Relaxed surfaces of Ti3B4Cd2 (P-3m1)

Miller indices refer to the conventional cell with roughly a = 3.0 Å, c = 13.6 Å. A slab's termination, or an adsorbate's site, needn't be the most stable one. Unless it was free, the lattice is the bulk crystal's, which may come from another functional.

A (0001) slab (4 B, 2 Cd and 3 Ti atoms), relaxed in r2SCAN:
9
Lattice="3.0441 0 0 -1.5221 2.6363 0 0 0 25.8095" pbc="T T F"
Cd 1.522 0.879 7.308
Ti 0 0 9.754
B 1.522 0.879 11.287
B 0 1.758 11.276
Ti 0 0 12.905
B 1.522 0.879 14.534
B 0 1.758 14.522
Ti 0 0 16.056
Cd 0 1.758 18.502

A (01-13) slab (20 B, 10 Cd and 15 Ti atoms), relaxed in r2SCAN:
45
Lattice="3.0441 0 0 -1.5221 15.8064 0 0 0 25.2552" pbc="T T F"
Ti 0 9.177 7.418
Cd 1.522 6.484 7.472
B 1.522 10.728 7.56
Cd 0 3.832 8.075
B 0 14.819 8.138
B 0 11.288 8.157
Ti 1.522 13.116 8.191
B 1.522 15.359 8.687
Ti 1.522 1.292 8.773
B 0 12.144 9.725
Ti 1.522 10.386 9.761
Cd 0 7.807 10.002
B 0 0.444 10.277
Ti 0 14.431 10.434
Cd 1.522 5.198 10.457
B 1.522 12.608 10.476
Ti 0 2.665 10.938
B 1.522 0.919 11.021
Ti 0 11.755 12.034
B 1.522 13.489 12.004
Cd 1.522 9.217 12.443
B 1.522 1.845 12.515
Ti 0 0 12.628
B 0 13.961 12.741
Cd 0 6.59 12.812
Ti 1.522 4.052 13.221
B 0 2.318 13.251
B 0 14.888 14.235
Ti 1.522 13.142 14.317
Ti 1.522 1.375 14.821
B 0 3.198 14.779
Cd 0 10.609 14.798
B 1.522 15.363 14.978
Cd 1.522 7.999 15.254
B 1.522 3.662 15.53
Ti 0 5.42 15.494
Ti 0 14.515 16.482
B 0 0.447 16.568
B 1.522 0.988 17.118
Ti 0 2.69 17.064
B 1.522 4.519 17.098
Cd 1.522 11.975 17.181
B 0 5.079 17.695
Ti 1.522 6.63 17.837
Cd 0 9.323 17.783

A (11-20) slab (28 B, 14 Cd and 21 Ti atoms), relaxed in r2SCAN:
63
Lattice="5.2726 0 0 0 13.6855 0 0 0 23.8324" pbc="T T F"
Ti 0.009 2.936 7.289
Ti 5.263 10.749 7.289
Ti 0 0 7.383
B 1.773 1.597 7.377
B 3.504 1.607 7.371
Cd 1.771 5.555 7.363
Cd 3.502 8.13 7.363
B 1.769 12.079 7.371
B 3.5 12.088 7.377
Cd 4.44 5.513 8.682
Cd 0.833 8.172 8.682
Ti 2.636 0 8.838
Ti 2.634 3.112 8.811
Ti 2.639 10.573 8.811
B 0.878 1.603 8.874
B 4.396 1.592 8.872
B 0.876 12.093 8.872
B 4.395 12.083 8.874
Ti 0 0 10.409
B 1.759 1.619 10.392
B 3.516 1.635 10.392
Ti 0.009 3.128 10.383
Cd 1.775 5.582 10.403
Cd 3.498 8.104 10.403
Ti 5.264 10.558 10.383
B 1.756 12.051 10.392
B 3.514 12.066 10.392
Ti 2.636 0 11.916
B 0.883 1.632 11.916
B 4.392 1.624 11.916
Ti 2.637 3.138 11.916
Cd 4.422 5.542 11.916
Cd 0.85 8.143 11.916
Ti 2.635 10.548 11.916
B 0.881 12.062 11.916
B 4.39 12.054 11.916
Ti 0 0 13.423
B 1.759 1.619 13.44
B 3.516 1.635 13.441
Ti 0.009 3.128 13.449
Cd 1.775 5.582 13.429
Cd 3.498 8.104 13.429
Ti 5.264 10.558 13.449
B 1.756 12.051 13.441
B 3.514 12.066 13.44
Ti 2.636 0 14.995
B 0.878 1.603 14.958
B 4.396 1.592 14.96
Ti 2.634 3.112 15.021
Ti 2.639 10.573 15.021
B 0.876 12.093 14.96
B 4.395 12.083 14.958
Cd 4.44 5.513 15.15
Cd 0.833 8.172 15.15
Ti 0 0 16.449
B 1.773 1.597 16.455
B 3.504 1.607 16.461
Ti 0.009 2.936 16.544
Cd 1.771 5.555 16.47
Cd 3.502 8.13 16.47
Ti 5.263 10.749 16.544
B 1.769 12.079 16.461
B 3.5 12.088 16.455

A (1 0 -1 10) slab (36 B, 18 Cd and 27 Ti atoms), relaxed in r2SCAN with the first 51 atoms held:
81
Lattice="3.0441 0 0 0 29.7034 0 0 0 30.2284" pbc="T T F"
B 0 2.437 11.647
Ti 0 12.431 11.826
B 1.522 1.663 12.063
B 0 8.608 12.092
Cd 0 22.531 12.209
Ti 1.522 27.544 12.329
B 1.522 7.834 12.508
Ti 1.522 3.966 12.685
B 1.522 0.097 12.862
Ti 1.522 10.091 13.041
Cd 0 15.104 13.161
B 1.522 6.269 13.307
B 0 29.026 13.278
Cd 1.522 20.191 13.423
Ti 0 25.204 13.544
B 0 5.494 13.723
Ti 0 1.626 13.9
B 0 27.461 14.077
Ti 0 7.751 14.255
Cd 1.522 12.764 14.376
B 0 3.929 14.521
B 1.522 26.686 14.492
Cd 0 17.851 14.638
Ti 1.522 22.864 14.759
B 1.522 3.155 14.937
Ti 1.522 28.989 15.114
B 1.522 25.121 15.291
Ti 1.522 5.411 15.47
Cd 0 10.425 15.591
B 1.522 1.589 15.736
B 0 24.347 15.707
Cd 1.522 15.511 15.852
Ti 0 20.524 15.973
B 0 0.815 16.152
Ti 0 26.65 16.329
B 0 22.781 16.506
Ti 0 3.072 16.685
Cd 1.522 8.085 16.805
B 1.522 22.007 16.922
B 0 28.953 16.951
Cd 0 13.171 17.067
Ti 1.522 18.185 17.188
B 1.522 28.178 17.367
Ti 1.522 24.31 17.543
B 1.522 20.441 17.72
Ti 1.522 0.732 17.899
Cd 0 5.745 18.02
B 0 19.667 18.136
B 1.522 26.613 18.165
Ti 0 15.845 18.402
B 0 25.839 18.581
Cd 0 2.085 7.487
Cd 1.522 29.436 8.557
Ti 0 4.838 8.773
B 0 7.155 9.355
B 1.522 6.409 9.548
Cd 0 27.167 9.756
Ti 1.522 2.585 9.894
Ti 1.522 8.602 10.289
B 1.522 4.812 10.466
B 0 4.027 10.877
B 1.522 11.032 11.025
Cd 1.522 24.864 10.96
Ti 0 0.189 11.093
B 0 10.231 11.219
Ti 0 6.299 11.509
Ti 0 21.976 18.719
B 0 18.045 19.009
Ti 0 28.086 19.135
B 1.522 17.244 19.203
Cd 1.522 3.412 19.269
B 0 24.249 19.351
B 1.522 23.464 19.763
Ti 1.522 19.673 19.939
Ti 1.522 25.691 20.335
Cd 0 1.108 20.473
B 1.522 21.867 20.681
B 0 21.121 20.874
Ti 0 23.437 21.456
Cd 1.522 28.543 21.671
Cd 0 26.191 22.742

A (11-23) slab (32 B, 16 Cd and 24 Ti atoms), relaxed in r2SCAN:
72
Lattice="5.2726 0 0 2.6363 14.4272 0 0 0 26.7929" pbc="T T F"
Ti 5.316 10.099 7.431
B 3.512 11.328 7.863
B 7.055 11.34 7.864
Cd 6.233 7.202 8.122
Ti 5.28 12.885 8.352
Cd 1.992 4.441 8.542
Ti 2.645 9.489 8.84
B 3.509 14.412 8.815
B 7.049 14.416 8.821
Ti 2.628 1.306 9.11
B 4.403 10.917 9.305
B 6.16 10.932 9.313
Cd 3.619 6.735 9.394
Cd 4.608 3.733 9.55
Ti 2.644 12.449 9.737
B 4.405 13.966 10.248
Ti 5.27 9.005 10.28
B 6.155 13.982 10.252
Ti 5.287 1 10.634
B 3.517 10.445 10.747
B 7.033 10.439 10.746
Cd 6.164 6.187 11.012
Ti 5.277 11.983 11.247
Cd 1.891 3.281 11.348
Ti 2.627 8.515 11.726
B 3.522 13.545 11.707
B 7.038 13.536 11.705
Ti 2.649 0.545 12.163
B 4.389 9.966 12.189
B 6.151 9.974 12.19
Cd 3.493 5.721 12.387
Ti 2.638 11.525 12.678
Cd 4.461 2.895 12.846
Ti 5.255 8.06 13.177
B 4.398 13.077 13.157
B 6.16 13.086 13.16
Ti 5.291 0.105 13.616
B 1.749 9.506 13.633
B 3.511 9.515 13.636
Cd 6.084 5.27 13.947
Ti 5.271 11.066 14.115
Cd 1.78 2.443 14.406
Ti 2.623 7.62 14.63
B 3.519 12.626 14.604
B 7.03 12.618 14.603
B 4.387 9.046 15.086
B 6.143 9.056 15.088
Ti 5.282 14.076 15.067
Cd 3.382 4.884 15.445
Ti 2.632 10.609 15.546
Cd 4.381 1.977 15.781
B 4.392 12.147 16.046
B 6.148 12.153 16.047
Ti 5.258 7.165 16.158
B 1.754 8.609 16.541
B 3.504 8.626 16.545
Ti 2.639 13.587 16.513
Ti 5.264 10.143 17.056
Cd 5.937 4.432 17.243
Cd 1.653 1.43 17.399
B 3.506 11.675 17.488
B 7.022 11.66 17.48
Ti 2.645 6.859 17.683
B 4.399 8.18 17.978
B 6.133 8.176 17.972
Ti 5.264 13.103 17.953
Cd 3.28 3.723 18.251
Ti 2.629 9.707 18.441
Cd 4.312 0.963 18.671
B 4.396 11.264 18.93
B 6.127 11.251 18.929
Ti 2.593 12.493 19.362

A (11-24) slab (32 B, 16 Cd and 24 Ti atoms), relaxed in r2SCAN with the first 30 atoms held:
72
Lattice="5.2726 0 0 0 14.9786 0 0 0 26.9854" pbc="T T F"
Ti 2.636 14.752 11.291
Ti 0 11.267 11.407
Ti 2.636 7.781 11.522
Cd 3.515 4.954 11.93
B 0.879 9.174 12.142
B 4.394 9.163 12.137
B 1.758 12.74 12.062
B 3.515 12.752 12.067
Cd 4.394 1.982 12.274
Ti 0 14.134 12.682
Ti 2.636 10.648 12.797
Ti 0 7.162 12.913
Cd 0.879 4.336 13.321
B 1.758 8.544 13.527
B 3.515 8.556 13.532
B 0.879 12.133 13.458
B 4.394 12.122 13.453
Cd 1.758 1.363 13.665
Ti 2.636 13.515 14.073
Ti 0 10.029 14.188
Ti 2.636 6.544 14.303
Cd 3.515 3.717 14.712
B 1.758 11.503 14.844
B 3.515 11.514 14.849
B 0.879 7.937 14.923
B 4.394 7.926 14.918
Cd 4.394 0.745 15.055
Ti 0 12.896 15.463
Ti 2.636 9.411 15.579
Ti 0 5.925 15.694
Ti 0.034 9.857 7.409
Cd 0.88 6.97 7.787
B 1.782 11.02 7.997
B 3.505 11.012 7.99
Ti 0.001 12.51 8.665
Ti 2.657 9.06 8.75
Cd 3.568 6.19 9.054
B 1.77 13.985 9.326
B 3.494 13.977 9.319
B 0.887 10.445 9.382
B 4.4 10.436 9.374
Cd 4.622 3.362 9.451
Ti 5.246 0.277 9.775
Ti 2.638 11.911 9.984
Ti 5.261 8.417 10.132
Cd 1.946 2.587 10.466
Cd 0.978 5.585 10.492
B 0.874 13.373 10.682
B 4.393 13.356 10.675
B 1.76 9.791 10.752
B 3.516 9.8 10.755
B 0.876 10.886 16.233
B 4.393 10.877 16.23
B 1.762 7.305 16.303
B 3.516 7.322 16.31
Cd 1.659 0.114 16.493
Cd 0.691 3.112 16.519
Ti 2.648 12.26 16.853
Ti 5.271 8.767 17.002
Ti 2.662 5.421 17.21
Cd 3.287 2.336 17.535
B 1.749 10.233 17.604
B 3.509 10.241 17.611
B 0.866 6.692 17.66
B 4.415 6.701 17.666
Cd 4.341 14.488 17.932
Ti 5.252 11.618 18.235
Ti 2.635 8.167 18.321
B 0.854 9.657 18.989
B 4.403 9.665 18.995
Cd 1.756 13.707 19.198
Ti 2.603 10.82 19.577

A (11-24) slab (48 B, 24 Cd and 36 Ti atoms), relaxed in r2SCAN with the first 30 atoms held:
108
Lattice="5.2726 0 0 0 14.9786 0 0 0 32.548" pbc="T T F"
Ti 2.636 13.515 14.073
Ti 0 10.029 14.188
Ti 2.636 6.544 14.303
Cd 3.515 3.717 14.712
B 1.758 11.503 14.844
B 3.515 11.514 14.849
B 0.879 7.937 14.923
B 4.394 7.926 14.918
Cd 4.394 0.745 15.055
Ti 0 12.896 15.463
Ti 2.636 9.411 15.579
Ti 0 5.925 15.694
Cd 0.879 3.098 16.102
B 0.879 10.896 16.239
B 4.394 10.884 16.234
B 1.758 7.307 16.309
B 3.515 7.318 16.314
Cd 1.758 0.126 16.446
Ti 2.636 12.278 16.854
Ti 0 8.792 16.969
Ti 2.636 5.306 17.085
Cd 3.515 2.48 17.493
B 1.758 10.266 17.625
B 3.515 10.277 17.63
B 0.879 6.7 17.704
B 4.394 6.688 17.699
Cd 4.394 14.486 17.836
Ti 0 11.659 18.245
Ti 2.636 8.173 18.36
Ti 0 4.688 18.475
Ti 0.029 9.806 7.424
Cd 0.875 6.922 7.804
B 1.78 10.971 8.003
B 3.505 10.966 7.997
Ti 0.002 12.459 8.652
Ti 2.656 9.024 8.768
Cd 3.556 6.166 9.05
Cd 4.692 3.374 9.307
B 1.768 13.927 9.282
B 3.504 13.923 9.276
B 0.886 10.41 9.393
B 4.399 10.404 9.387
Ti 5.258 0.231 9.703
Ti 2.638 11.878 9.98
Ti 5.257 8.39 10.15
Cd 2.016 2.571 10.283
Cd 0.987 5.57 10.516
B 0.874 13.345 10.661
B 4.397 13.329 10.655
B 1.759 9.77 10.766
B 3.515 9.78 10.77
Ti 2.639 14.737 11.192
Ti 0.002 11.253 11.429
Ti 2.635 7.766 11.547
Cd 3.557 4.923 11.894
Cd 4.504 1.977 12.083
B 1.757 12.742 12.058
B 3.513 12.754 12.061
B 0.879 9.161 12.151
B 4.393 9.154 12.151
Ti 0 14.123 12.665
Ti 2.636 10.643 12.812
Ti 5.269 7.148 12.918
Cd 0.889 4.311 13.261
B 1.756 8.542 13.534
B 3.516 8.551 13.54
B 0.88 12.137 13.458
B 4.391 12.127 13.453
Cd 1.798 1.41 13.55
Cd 0.838 1.814 18.998
B 0.88 9.66 19.014
B 4.393 9.651 19.009
B 1.756 6.066 19.09
B 3.518 6.076 19.095
Cd 1.747 13.892 19.287
Ti 2.64 11.055 19.63
Ti 0.001 7.56 19.736
Ti 2.636 4.08 19.883
B 1.757 9.042 20.397
B 3.516 9.049 20.397
Cd 3.405 1.248 20.465
B 4.396 5.449 20.487
B 0.879 5.461 20.491
Cd 4.351 13.279 20.654
Ti 0.001 10.437 21.001
Ti 2.635 6.95 21.12
Ti 5.27 3.466 21.357
B 0.877 8.433 21.782
B 4.394 8.423 21.778
B 1.762 4.858 21.887
B 3.512 4.874 21.893
Cd 1.649 12.633 22.032
Cd 0.621 0.654 22.265
Ti 2.652 9.813 22.398
Ti 5.271 6.325 22.568
Ti 2.651 2.993 22.845
B 1.751 7.793 23.155
B 3.509 7.799 23.161
Cd 3.217 14.829 23.241
B 0.868 4.275 23.266
B 4.405 4.28 23.272
Cd 4.352 12.037 23.498
Ti 5.253 9.179 23.78
Ti 2.634 5.744 23.896
B 0.856 7.231 24.545
B 4.404 7.237 24.551
Cd 1.761 11.281 24.745
Ti 2.608 8.396 25.124

A (11-24) slab (32 B, 16 Cd and 24 Ti atoms), relaxed in r2SCAN with the first 40 atoms held:
72
Lattice="5.2726 0 0 0 14.9786 0 0 0 28.9502" pbc="T T F"
B 0.879 9.174 11.734
B 4.394 9.163 11.728
B 1.758 12.74 11.654
B 3.515 12.752 11.659
Cd 4.394 1.982 11.866
Ti 0 14.134 12.274
Ti 2.636 10.648 12.389
Ti 0 7.162 12.504
Cd 0.879 4.336 12.913
B 0.879 12.133 13.05
B 4.394 12.122 13.045
B 1.758 8.544 13.119
B 3.515 8.556 13.124
Cd 1.758 1.363 13.256
Ti 2.636 13.515 13.665
Ti 0 10.029 13.78
Ti 2.636 6.544 13.895
Cd 3.515 3.717 14.303
B 1.758 11.503 14.435
B 3.515 11.514 14.44
B 0.879 7.937 14.515
B 4.394 7.926 14.51
Cd 4.394 0.745 14.647
Ti 0 12.896 15.055
Ti 2.636 9.411 15.17
Ti 0 5.925 15.286
Cd 0.879 3.098 15.694
B 0.879 10.896 15.831
B 4.394 10.884 15.826
B 1.758 7.307 15.9
B 3.515 7.318 15.906
Cd 1.758 0.126 16.038
Ti 2.636 12.278 16.446
Ti 0 8.792 16.561
Ti 2.636 5.306 16.676
Cd 3.515 2.48 17.085
B 1.758 10.266 17.217
B 3.515 10.277 17.222
B 0.879 6.7 17.296
B 4.394 6.688 17.291
Cd 0.986 6.923 7.456
Ti 2.656 9.25 8.363
Cd 3.554 6.297 8.759
B 0.872 10.419 8.982
B 4.415 10.425 8.986
Ti 2.64 11.901 9.649
Ti 0.011 8.468 9.711
Cd 0.957 5.535 10.187
B 0.866 13.378 10.304
B 4.414 13.371 10.307
B 1.766 9.817 10.355
B 3.519 9.828 10.36
Ti 2.646 14.624 10.782
Ti 0.004 11.298 10.971
Ti 2.633 7.788 11.112
Cd 3.572 4.874 11.422
Cd 4.337 14.566 17.528
Ti 0.004 11.653 17.838
Ti 2.632 8.142 17.979
Ti 5.262 4.816 18.168
B 1.77 6.062 18.646
B 3.494 6.069 18.643
B 0.871 9.623 18.595
B 4.39 9.612 18.59
Cd 1.68 13.905 18.764
Ti 2.625 10.972 19.239
Ti 5.269 7.539 19.301
B 1.764 9.021 19.968
B 3.494 9.015 19.964
Cd 4.355 13.143 20.192
Ti 5.253 10.19 20.587
Cd 1.651 12.517 21.494

A (11-22) slab (28 B, 14 Cd and 21 Ti atoms), relaxed in r2SCAN with the first 25 atoms held:
63
Lattice="5.2726 0 0 0 14.02 0 0 0 25.5019" pbc="T T F"
Ti 0 1.741 10.723
Ti 2.636 9.305 10.846
Cd 1.758 4.1 11.248
B 0.879 10.793 11.177
B 4.394 10.781 11.175
Ti 2.636 12.368 11.528
Cd 3.515 6.615 11.807
B 4.394 13.942 11.878
B 0.879 13.954 11.88
Ti 2.636 1.411 12.209
Ti 0 8.974 12.332
Cd 4.394 3.77 12.734
B 1.758 10.451 12.66
B 3.515 10.463 12.663
Ti 0 12.037 13.013
Cd 0.879 6.284 13.293
B 1.758 13.611 13.364
B 3.515 13.624 13.366
Ti 0 1.08 13.695
Ti 2.636 8.644 13.818
B 0.879 10.132 14.149
B 4.394 10.12 14.146
Cd 1.758 3.439 14.219
Ti 2.636 11.707 14.499
Cd 3.515 5.954 14.779
Cd 1.03 7.631 7.448
Ti 2.641 10.194 7.856
B 0.867 11.475 8.237
B 4.411 11.473 8.233
Cd 2.059 4.932 8.313
Cd 3.638 7.379 8.641
Ti 2.637 13.047 8.593
B 0.86 0.6 8.946
B 4.41 0.608 8.951
Ti 2.619 1.94 9.151
Cd 4.637 4.344 9.324
Ti 0.013 9.692 9.323
B 1.764 11.145 9.698
B 3.516 11.154 9.697
Ti 5.271 12.722 10.011
B 1.757 0.25 10.396
B 3.511 0.266 10.399
Cd 0.874 6.941 10.376
B 0.876 13.288 14.845
B 4.39 13.282 14.845
Ti 2.641 0.741 15.181
Ti 0.008 8.324 15.375
B 1.759 9.811 15.633
B 3.513 9.818 15.639
Cd 4.328 3.141 15.883
Ti 5.265 11.375 16.029
B 1.748 12.927 16.319
B 3.507 12.944 16.327
Cd 0.856 5.611 16.385
Ti 5.264 0.397 16.655
Ti 2.622 8.158 16.88
B 0.864 9.495 17.099
B 4.403 9.479 17.102
Cd 1.671 2.738 17.165
Ti 2.632 11.06 17.438
B 0.852 12.652 17.798
B 4.398 12.667 17.797
Ti 2.587 13.93 18.117

A (11-21) slab (28 B, 14 Cd and 21 Ti atoms), relaxed in r2SCAN with the first 25 atoms held:
63
Lattice="5.2726 0 0 2.6363 13.7699 0 0 0 25.0044" pbc="T T F"
Ti 2.636 9.978 10.643
B 4.394 11.482 10.81
B 6.151 11.494 10.811
Ti 2.636 13.097 10.989
B 1.758 0.93 11.168
B 3.515 0.942 11.169
Ti 5.273 2.446 11.336
Cd 1.758 4.848 11.603
Cd 3.515 7.408 11.888
Ti 5.273 9.81 12.155
B 3.515 11.326 12.324
B 7.03 11.313 12.323
Ti 5.273 12.929 12.502
B 0.879 0.774 12.682
B 4.394 0.762 12.68
Ti 2.636 2.277 12.849
Cd 4.394 4.68 13.116
Cd 6.151 7.24 13.401
Ti 2.636 9.642 13.668
B 4.394 11.145 13.835
B 6.151 11.157 13.837
Ti 2.636 12.76 14.015
B 1.758 0.594 14.193
B 3.515 0.606 14.195
Ti 5.273 2.109 14.362
Cd 6.218 7.849 7.462
Ti 2.64 10.487 7.598
B 4.408 11.814 7.81
B 6.136 11.812 7.814
Ti 2.639 13.417 7.996
B 1.778 1.245 8.166
B 3.506 1.252 8.16
Ti 5.287 2.579 8.212
Cd 1.882 5.149 8.393
Cd 3.558 7.754 8.699
Ti 5.273 10.169 9.1
B 3.515 11.674 9.303
B 7.033 11.663 9.303
Ti 5.275 13.263 9.438
B 0.879 1.087 9.655
B 4.398 1.079 9.65
Ti 2.638 2.593 9.761
Cd 4.503 5.013 9.795
Cd 6.156 7.56 10.436
Cd 1.752 4.528 14.568
Cd 3.406 7.075 15.21
Ti 5.271 9.495 15.243
B 7.03 11 15.35
B 3.511 11.008 15.354
Ti 5.27 12.594 15.566
B 0.876 0.424 15.702
B 4.394 0.414 15.702
Ti 2.636 1.918 15.905
Cd 4.351 4.334 16.306
Cd 6.027 6.939 16.611
Ti 2.622 9.508 16.792
B 4.402 10.836 16.844
B 6.131 10.843 16.838
Ti 2.634 12.44 17.008
B 1.773 0.275 17.19
B 3.501 0.274 17.194
Ti 5.268 1.6 17.406
Cd 1.691 4.239 17.542

A (11-22) slab (28 B, 14 Cd and 21 Ti atoms), relaxed in r2SCAN with the first 25 atoms held:
63
Lattice="5.2726 0 0 0 14.02 0 0 0 26.0267" pbc="T T F"
Cd 1.758 4.1 11.248
B 0.879 10.793 11.177
B 4.394 10.781 11.175
Ti 2.636 12.368 11.528
Cd 3.515 6.615 11.807
B 4.394 13.942 11.878
B 0.879 13.954 11.88
Ti 2.636 1.411 12.209
Ti 0 8.974 12.332
Cd 4.394 3.77 12.734
B 1.758 10.451 12.66
B 3.515 10.463 12.663
Ti 0 12.037 13.013
Cd 0.879 6.284 13.293
B 1.758 13.611 13.364
B 3.515 13.624 13.366
Ti 0 1.08 13.695
Ti 2.636 8.644 13.818
B 0.879 10.132 14.149
B 4.394 10.12 14.146
Cd 1.758 3.439 14.219
Ti 2.636 11.707 14.499
Cd 3.515 5.954 14.779
B 4.394 13.281 14.849
B 0.879 13.293 14.852
Cd 1 7.7 7.406
Ti 2.664 10.14 7.876
B 0.87 11.425 8.233
B 4.415 11.433 8.23
Ti 2.639 13.017 8.587
Cd 3.602 7.285 8.772
B 0.867 0.578 8.928
B 4.407 0.562 8.93
Ti 2.65 1.898 9.145
Ti 0.004 9.654 9.353
Cd 4.398 4.446 9.594
B 1.764 11.124 9.695
B 3.518 11.141 9.699
Ti 0.004 12.702 10.002
Cd 0.935 6.885 10.33
B 1.758 0.236 10.388
B 3.512 0.244 10.394
Ti 5.263 1.733 10.656
Ti 2.633 9.313 10.857
Ti 2.639 0.741 15.17
Ti 0.009 8.321 15.37
B 1.76 9.811 15.633
B 3.514 9.818 15.639
Cd 4.337 3.17 15.697
Ti 5.268 11.373 16.025
B 1.755 12.933 16.327
B 3.508 12.95 16.331
Cd 0.874 5.608 16.433
Ti 5.269 0.4 16.674
Ti 2.623 8.156 16.882
B 0.866 9.492 17.096
B 4.406 9.477 17.099
Cd 1.671 2.769 17.255
Ti 2.633 11.057 17.439
B 0.857 12.641 17.797
B 4.403 12.649 17.794
Ti 2.609 13.934 18.151
Cd 4.273 2.354 18.62

A (10-12) slab (20 B, 10 Cd and 15 Ti atoms), relaxed in r2SCAN:
45
Lattice="3.0441 0 0 0 14.6661 0 0 0 27.204" pbc="T T F"
Ti 0 2.817 7.48
B 1.522 1.282 7.743
B 0 0.84 8.436
Cd 1.522 7.946 8.36
Cd 1.522 4.959 8.821
Ti 1.522 13.736 8.786
B 0 12.066 9.011
B 1.522 11.621 9.639
Ti 1.522 2.014 9.873
Ti 0 9.915 9.975
B 0 0.261 10.125
Cd 0 6.924 10.771
B 1.522 14.618 10.952
Ti 0 12.81 11.213
B 1.522 10.972 11.346
Cd 0 3.965 11.47
B 0 10.646 12.16
Ti 0 1.047 12.335
Ti 1.522 8.914 12.405
B 1.522 13.99 12.599
Cd 1.522 5.984 13.244
B 0 13.666 13.407
Ti 1.522 11.823 13.602
B 0 9.98 13.797
Cd 1.522 2.995 13.96
B 1.522 9.656 14.605
Ti 1.522 0.066 14.799
Ti 0 7.932 14.869
B 0 12.999 15.044
Cd 0 5.015 15.734
B 1.522 12.674 15.858
Ti 0 10.835 15.991
B 1.522 9.028 16.252
Cd 0 2.056 16.433
B 0 8.718 17.079
Ti 0 13.731 17.229
Ti 1.522 6.965 17.331
B 1.522 12.024 17.565
B 0 11.58 18.193
Cd 1.522 4.02 18.383
Ti 1.522 9.91 18.418
Cd 1.522 1.033 18.844
B 0 8.14 18.768
B 1.522 7.697 19.461
Ti 0 6.163 19.724
